Relaxed structures from a DFT study of an O vacancy near the interface of amorphous HfO2 on amorphous In3GaZn2O8

They can include metastable forms and reference structures, such as a clean host or a free molecule. Learned potentials proposed many of the starting structures, and made any amorphous part.

A reaction's end (Ga10H2Hf40In30O159Zn20, charge +2), relaxed in HSE06:
261
Lattice="11 0 0 0 11 0 0 0 26.6804" pbc="T T T"
O 4.332 5.769 0.318
In 1.716 9.258 0.292
O 5.073 0.006 0.517
O 3.481 8.289 0.709
Ga 0.827 4.083 0.754
O 10.495 5.393 0.893
In 9.634 1.824 0.969
Zn 5.083 1.876 1.101
O 0.403 7.788 1.115
O 7.025 5.303 1.426
Zn 6.903 7.397 1.429
O 7.431 9.677 1.475
O 8.856 7.36 1.56
In 9.622 9.395 1.807
O 0.595 2.597 1.907
O 0.71 10.208 1.926
In 1.887 0.947 1.984
O 1.933 5.067 1.971
In 4.845 9.521 1.977
In 3.666 6.515 2.105
In 8.897 5.275 2.342
Zn 7.224 0.39 2.363
O 3.566 2.152 2.424
Ga 0.739 6.472 2.404
O 9.243 0.406 2.487
O 6.444 2.271 2.518
Zn 5.953 4.124 2.469
O 9.171 3.212 2.766
O 5.376 7.625 2.756
O 3.115 10.407 2.945
Zn 3.026 3.814 3.275
O 2.131 7.361 3.261
O 4.605 5.035 3.445
O 10.498 5.967 3.648
O 5.767 10.691 3.574
In 1.554 9.242 3.749
Zn 4.229 0.861 3.838
O 10.271 9.095 3.9
Zn 7.782 2.431 3.968
In 10.996 3.376 3.994
O 7.901 5.629 4.228
O 0.663 1.294 4.296
In 9.952 0.118 4.532
In 5.757 6.579 4.662
In 9.23 7.385 4.674
O 1.852 3.961 4.771
O 8.013 0.662 4.94
O 7.268 8.088 4.878
In 6.626 9.923 5.35
O 3.466 1.326 5.49
O 9.804 3.68 5.644
O 7.076 3.08 5.671
O 3.839 6.883 5.729
Ga 8.091 4.649 5.836
O 1.861 9.199 5.806
In 1.524 1.211 6.247
In 2.598 5.238 6.225
O 6.311 5.479 6.324
O 4.734 9.696 6.361
O 10.681 0.039 6.535
O 9.887 7.929 6.551
Ga 3.378 8.43 6.597
Zn 5.501 3.573 6.841
Ga 4.243 0.407 6.89
In 7.625 1.423 6.945
Zn 0.3 9.172 6.976
O 7.448 10.36 7.216
O 5.565 1.555 7.391
O 8.794 5.32 7.442
O 3.82 4.2 7.48
O 1.01 5.516 7.476
In 10.551 3.978 7.67
O 2.718 0.326 7.889
O 0.841 2.278 7.931
Ga 9.141 7.053 7.937
O 9.074 2.292 8.079
Zn 6.445 6.011 8.132
O 2.939 8.083 8.398
In 10.311 0.567 8.57
O 7.538 7.559 8.74
O 6.354 4.042 8.787
O 0.502 9.738 8.882
Zn 1.415 6.682 8.988
In 7.037 9.669 9.097
O 10.389 7.013 9.293
Zn 5.419 1.311 9.398
Zn 2.113 1.998 9.382
In 4.337 4.432 9.506
In 2.62 9.89 9.486
O 4.975 10.384 9.589
O 7.282 1.208 9.738
O 5.313 6.375 9.744
O 9.055 10.025 9.742
In 8.022 3.326 9.755
O 10.021 4.23 9.794
O 3.994 2.445 9.904
O 2.69 5.623 10.213
Ga 10.506 8.776 10.27
O 10.431 1.196 10.52
In 3.76 7.318 10.714
O 1.309 7.926 10.744
O 2.308 0.479 10.759
Ga 9.783 5.892 10.786
In 6.983 7.036 10.975
O 6.604 9.05 11.141
In 8.537 0.565 11.248
O 1.645 2.979 11.182
O 7.989 5.255 11.17
O 9.139 7.644 11.336
Ga 5.131 10.115 11.543
In 10.616 3.028 11.593
O 3.525 9.134 11.553
Zn 0.74 0.36 11.837
O 8.521 2.687 11.777
In 3.565 1.921 11.935
O 4.025 4.039 12.146
In 2.047 4.806 12.076
O 10.807 9.658 12.077
O 5.426 0.866 12.241
O 10.874 5.227 12.165
O 5.268 6.771 12.467
In 1.32 8.298 12.795
Zn 8.085 4.213 12.902
O 8.055 10.677 13.02
In 9.104 8.773 13.086
O 10.844 1.493 13.17
Ga 4.973 5.119 13.235
O 2.266 6.466 13.418
O 2.662 0.999 13.595
O 5.189 9.833 13.666
O 6.422 4.167 13.789
O 1.234 3.892 13.94
O 10.655 7.522 13.912
Zn 5.802 8.001 13.925
O 7.676 7.783 14.139
Hf 6.375 0.383 14.165
Zn 3.374 10.338 14.34
O 9.268 4.595 14.403
Hf 0.065 5.61 14.354
Zn 9.806 0.717 14.706
Hf 1.226 2.028 14.662
O 2.23 8.76 14.694
O 4.335 5.3 15.002
O 5.265 1.933 15.113
Hf 3.077 6.936 15.344
O 8.079 0.455 15.388
O 0.503 10.939 15.404
Zn 8.329 6.712 15.524
O 10.488 2.407 15.696
Hf 5.861 3.907 15.739
O 4.86 7.931 15.676
O 1.504 5.816 15.932
O 2.528 2.43 16.221
O 5.86 10.708 16.151
O 10.02 5.954 16.264
O 3.134 10.726 16.32
O 7.532 2.822 16.37
Hf 9.317 3.848 16.38
O 6.984 5.458 16.385
Hf 1.367 9.737 16.672
Hf 4.323 1.246 16.804
O 7.6 7.849 17.143
Hf 5.797 8.944 17.117
Hf 7.791 0.935 17.305
O 2.471 7.801 17.332
O 4.797 3.485 17.42
O 10.784 8.302 17.393
O 0.1 4.106 17.634
Hf 0.615 6.425 17.676
O 9.454 10.688 17.669
Hf 1.97 3.337 17.899
H 4.69 6.398 18.014
O 8.619 4.606 18.202
O 5.914 1.223 18.302
O 9.24 2.063 18.274
Hf 7.253 5.979 18.318
O 5.201 7.132 18.377
Hf 9.035 8.829 18.353
O 4.534 9.726 18.496
O 7.201 9.991 18.502
O 1.279 10.688 18.479
O 3.358 1.913 18.641
O 2.175 5.173 18.738
O 0.9 2.143 19.142
Hf 10.47 0.571 19.238
H 5.999 4.84 19.279
Hf 5.217 2.925 19.444
Hf 3.462 8.19 19.45
Hf 10.04 3.666 19.469
O 10.674 5.88 19.522
O 8.355 7.185 19.509
O 1.449 7.75 19.799
O 9.991 9.515 20.008
Hf 5.872 10.623 20.008
Hf 2.467 0.733 20.081
O 6.863 2.628 20.43
O 3.601 6.565 20.628
O 4.548 1.077 20.662
O 9.826 1.955 20.723
O 8.669 4.556 20.684
Hf 1.504 5.776 20.667
O 2.7 9.759 20.719
O 5.029 8.999 20.9
O 0.629 0.213 21.015
O 4.333 3.752 21.085
O 0.451 4.008 21.061
Hf 9.307 6.356 21.187
Hf 0.672 9.119 21.238
O 7.288 10.641 21.353
O 2.306 1.966 21.704
O 0.105 6.991 21.914
Hf 7.504 3.553 22.033
Hf 0.304 2.152 22.118
O 8.057 7.635 22.107
Hf 4.373 5.533 22.252
O 6.396 5.26 22.351
O 2.252 5.658 22.543
Hf 3.902 9.163 22.631
Hf 4.16 2.173 22.653
Hf 8.199 9.557 22.668
O 1.969 8.59 22.816
O 10.22 9.418 22.802
O 4.206 0.072 23.096
O 8.822 5.335 23.059
O 6.208 2.377 23.206
O 8.922 2.632 23.274
O 4.795 7.39 23.262
O 4.043 4.057 23.611
O 0.6 0.691 23.731
O 0.442 3.265 23.831
Hf 7.249 6.619 23.811
Hf 1.346 6.895 23.848
O 7.261 8.68 24.249
O 8.624 10.939 24.228
O 3.222 1.851 24.553
Hf 9.729 4.22 24.566
Hf 7.543 1.714 24.67
Hf 10.507 10.262 24.714
O 3.777 9.226 24.834
O 6.138 0.224 24.926
O 10.925 5.929 24.896
O 5.747 5.81 24.988
O 2.818 6.32 25.033
O 0.599 8.525 25.243
Hf 4.135 0.144 25.273
Hf 1.178 1.906 25.282
O 8.021 3.534 25.454
O 8.415 6.278 25.458
Hf 3.849 4.336 25.597
Hf 4.491 7.406 25.611
Hf 7.285 9.921 26.095
O 10.862 0.569 26.209
O 10.583 3.117 26.204
O 9.289 9.167 26.208
O 2.155 3.532 26.273
Zn 6.743 4.689 26.309
O 5.263 3.176 26.38
Hf 10.019 7.126 26.366
O 2.394 0.312 26.511
O 6.064 8.296 26.547
O 7.968 0.981 26.604

A reaction's end (Ga10H2Hf40In30O159Zn20, charge +2), relaxed in HSE06:
261
Lattice="11 0 0 0 11 0 0 0 26.6804" pbc="T T T"
O 4.304 5.808 0.32
In 1.702 9.274 0.279
O 5.05 0.031 0.519
O 3.472 8.318 0.706
Ga 0.823 4.091 0.752
O 10.49 5.403 0.894
In 9.642 1.831 0.972
Zn 5.077 1.894 1.107
O 0.401 7.801 1.11
O 7.02 5.325 1.425
Zn 6.897 7.419 1.421
O 7.417 9.69 1.469
O 8.852 7.377 1.563
In 9.613 9.41 1.806
O 0.593 2.601 1.902
O 0.699 10.229 1.913
In 1.896 0.96 1.961
O 1.929 5.081 1.963
In 4.84 9.545 1.978
In 3.659 6.542 2.117
In 8.892 5.287 2.346
Zn 7.216 0.405 2.362
O 3.564 2.167 2.432
Ga 0.732 6.482 2.4
O 9.232 0.418 2.49
O 6.448 2.289 2.517
Zn 5.95 4.14 2.462
O 9.173 3.223 2.771
O 5.373 7.647 2.752
O 3.106 10.425 2.942
Zn 3.023 3.834 3.269
O 2.118 7.38 3.26
O 4.605 5.054 3.441
O 10.491 5.987 3.646
O 5.758 10.712 3.577
In 1.535 9.264 3.733
Zn 4.212 0.872 3.852
O 10.261 9.111 3.897
Zn 7.777 2.446 3.974
In 10.997 3.375 4.003
O 7.898 5.638 4.235
O 0.652 1.3 4.312
In 9.939 0.128 4.539
In 5.758 6.593 4.664
In 9.226 7.399 4.675
O 1.848 3.993 4.757
O 7.266 8.106 4.872
O 8.003 0.675 4.95
In 6.619 9.938 5.353
O 3.453 1.325 5.51
O 7.078 3.094 5.682
O 9.806 3.689 5.65
O 3.827 6.901 5.705
Ga 8.096 4.66 5.846
O 1.848 9.25 5.788
In 2.596 5.253 6.221
In 1.514 1.164 6.262
O 6.317 5.503 6.335
O 4.73 9.706 6.358
O 10.658 0.031 6.546
O 9.896 7.919 6.555
Ga 3.359 8.45 6.571
Zn 5.508 3.59 6.842
Ga 4.24 0.411 6.908
In 7.622 1.429 6.96
Zn 0.299 9.171 6.983
O 7.435 10.366 7.228
O 5.56 1.567 7.398
O 3.83 4.224 7.475
O 8.803 5.312 7.458
O 1.025 5.5 7.499
In 10.561 3.969 7.678
O 2.725 0.304 7.92
O 0.839 2.256 7.938
Ga 9.164 7.04 7.948
O 9.076 2.296 8.088
Zn 6.441 6.03 8.146
O 2.895 8.089 8.347
In 10.305 0.572 8.586
O 6.357 4.065 8.795
O 7.56 7.551 8.756
O 0.486 9.74 8.889
Zn 1.458 6.695 8.992
In 7.037 9.648 9.106
O 10.421 7.008 9.299
Zn 5.418 1.319 9.403
Zn 2.125 1.959 9.376
In 4.34 4.443 9.497
In 2.615 9.835 9.518
O 5.009 10.391 9.618
O 7.279 1.253 9.752
In 8.024 3.343 9.768
O 10.023 4.229 9.806
O 5.319 6.391 9.78
O 9.038 10.036 9.761
O 3.994 2.455 9.91
O 2.713 5.629 10.249
Ga 10.502 8.778 10.268
O 10.426 1.192 10.541
O 2.31 0.45 10.766
Ga 9.806 5.888 10.797
O 1.342 7.96 10.752
In 3.803 7.266 10.88
In 7.004 7.02 10.999
O 1.647 2.953 11.178
O 8.008 5.252 11.211
O 6.614 9.023 11.166
In 8.52 0.589 11.259
O 9.165 7.643 11.326
In 10.618 3.026 11.61
O 3.562 9.133 11.585
Ga 5.162 10.123 11.564
O 8.524 2.698 11.796
Zn 0.739 0.357 11.854
In 3.551 1.902 11.934
In 2.067 4.766 12.086
O 10.802 9.655 12.088
O 4.035 4.002 12.204
O 10.914 5.224 12.164
O 5.421 0.886 12.283
O 5.265 6.699 12.53
In 1.273 8.244 12.811
Zn 8.075 4.205 12.943
O 8.003 10.697 13.018
In 9.092 8.81 13.057
O 10.844 1.5 13.191
Ga 4.976 5.048 13.326
O 2.279 6.426 13.444
O 2.657 0.961 13.594
O 5.207 9.834 13.666
O 1.271 3.852 13.936
O 6.425 4.079 13.876
O 10.619 7.483 13.922
Zn 5.811 7.999 13.929
O 7.682 7.773 14.058
Hf 6.356 0.402 14.198
Zn 3.345 10.256 14.26
O 9.328 4.562 14.38
Hf 0.102 5.566 14.358
Zn 9.795 0.788 14.738
Hf 1.243 2 14.684
O 2.184 8.703 14.685
O 4.356 5.234 15.105
O 5.211 1.962 15.327
O 8.075 0.434 15.385
Zn 8.46 6.791 15.439
Hf 3.082 6.9 15.393
O 0.473 10.946 15.404
O 4.851 7.915 15.642
O 10.53 2.463 15.744
Hf 5.907 3.908 15.839
O 1.528 5.722 15.971
O 5.84 10.689 16.145
O 2.582 2.403 16.242
O 7.219 5.417 16.177
O 3.084 10.605 16.233
O 7.562 2.78 16.341
O 10.057 5.962 16.254
Hf 9.267 3.911 16.401
Hf 1.292 9.68 16.647
Hf 4.266 1.001 16.857
O 7.584 7.829 17.05
Hf 5.768 8.876 17.147
Hf 7.786 0.917 17.303
O 2.432 7.786 17.287
O 10.746 8.286 17.377
O 0.002 4.122 17.693
Hf 0.61 6.421 17.683
O 9.433 10.656 17.676
Hf 1.845 3.322 17.861
O 5.583 4.282 17.954
Hf 7.038 5.981 18.121
O 8.51 4.619 18.236
O 5.935 1.293 18.285
O 9.216 2.035 18.297
O 5.251 7.329 18.39
Hf 8.982 8.777 18.351
O 4.449 9.909 18.45
O 1.292 10.66 18.436
O 7.17 9.967 18.486
O 3.451 2.062 18.577
O 2.145 5.115 18.734
O 0.929 2.067 19.103
Hf 10.464 0.538 19.228
O 8.261 7.13 19.426
Hf 3.554 8.142 19.378
Hf 5.248 2.937 19.494
Hf 9.933 3.664 19.484
O 10.648 5.913 19.517
O 1.492 7.716 19.756
H 5.728 5.989 19.911
Hf 2.494 0.718 20.016
O 9.989 9.455 19.991
Hf 5.871 10.62 19.997
H 6.32 5.67 20.266
O 6.892 2.76 20.461
O 4.564 1.09 20.635
Hf 1.492 5.761 20.645
O 3.62 6.554 20.641
O 9.84 1.922 20.718
O 2.717 9.752 20.696
O 8.677 4.574 20.754
O 5.042 9.006 20.862
O 0.661 0.191 20.97
O 0.451 3.979 21.002
O 4.372 3.788 21.115
Hf 9.268 6.411 21.112
Hf 0.702 9.09 21.191
O 7.306 10.674 21.325
O 2.331 1.952 21.647
O 0.086 7 21.883
Hf 0.337 2.145 22.081
Hf 7.503 3.613 22.129
O 8.025 7.658 22.086
Hf 4.33 5.559 22.317
O 6.365 5.281 22.421
O 2.215 5.647 22.533
Hf 3.889 9.181 22.593
Hf 8.207 9.579 22.644
Hf 4.159 2.176 22.654
O 1.962 8.589 22.796
O 10.221 9.433 22.776
O 4.23 0.077 23.076
O 8.795 5.355 23.083
O 6.2 2.384 23.222
O 8.919 2.639 23.295
O 4.784 7.427 23.254
O 4.013 4.049 23.635
O 0.611 0.694 23.707
O 0.441 3.264 23.802
Hf 7.245 6.652 23.825
Hf 1.318 6.907 23.829
O 7.278 8.709 24.239
O 8.625 10.953 24.218
O 3.207 1.832 24.531
Hf 9.736 4.222 24.558
Hf 7.544 1.718 24.685
Hf 10.509 10.271 24.686
O 3.743 9.244 24.819
O 6.137 0.232 24.934
O 10.911 5.94 24.893
O 5.726 5.841 24.994
O 2.812 6.336 24.997
O 0.593 8.532 25.229
Hf 4.131 0.146 25.268
Hf 1.174 1.913 25.263
O 8.011 3.557 25.445
O 8.39 6.317 25.483
Hf 3.842 4.365 25.617
Hf 4.468 7.437 25.613
Hf 7.293 9.926 26.085
O 10.857 0.581 26.183
O 10.583 3.128 26.195
O 9.295 9.184 26.208
O 2.152 3.535 26.268
Zn 6.748 4.722 26.302
O 5.254 3.209 26.398
Hf 10.012 7.139 26.369
O 2.385 0.328 26.506
O 6.058 8.315 26.526
O 7.972 0.993 26.608
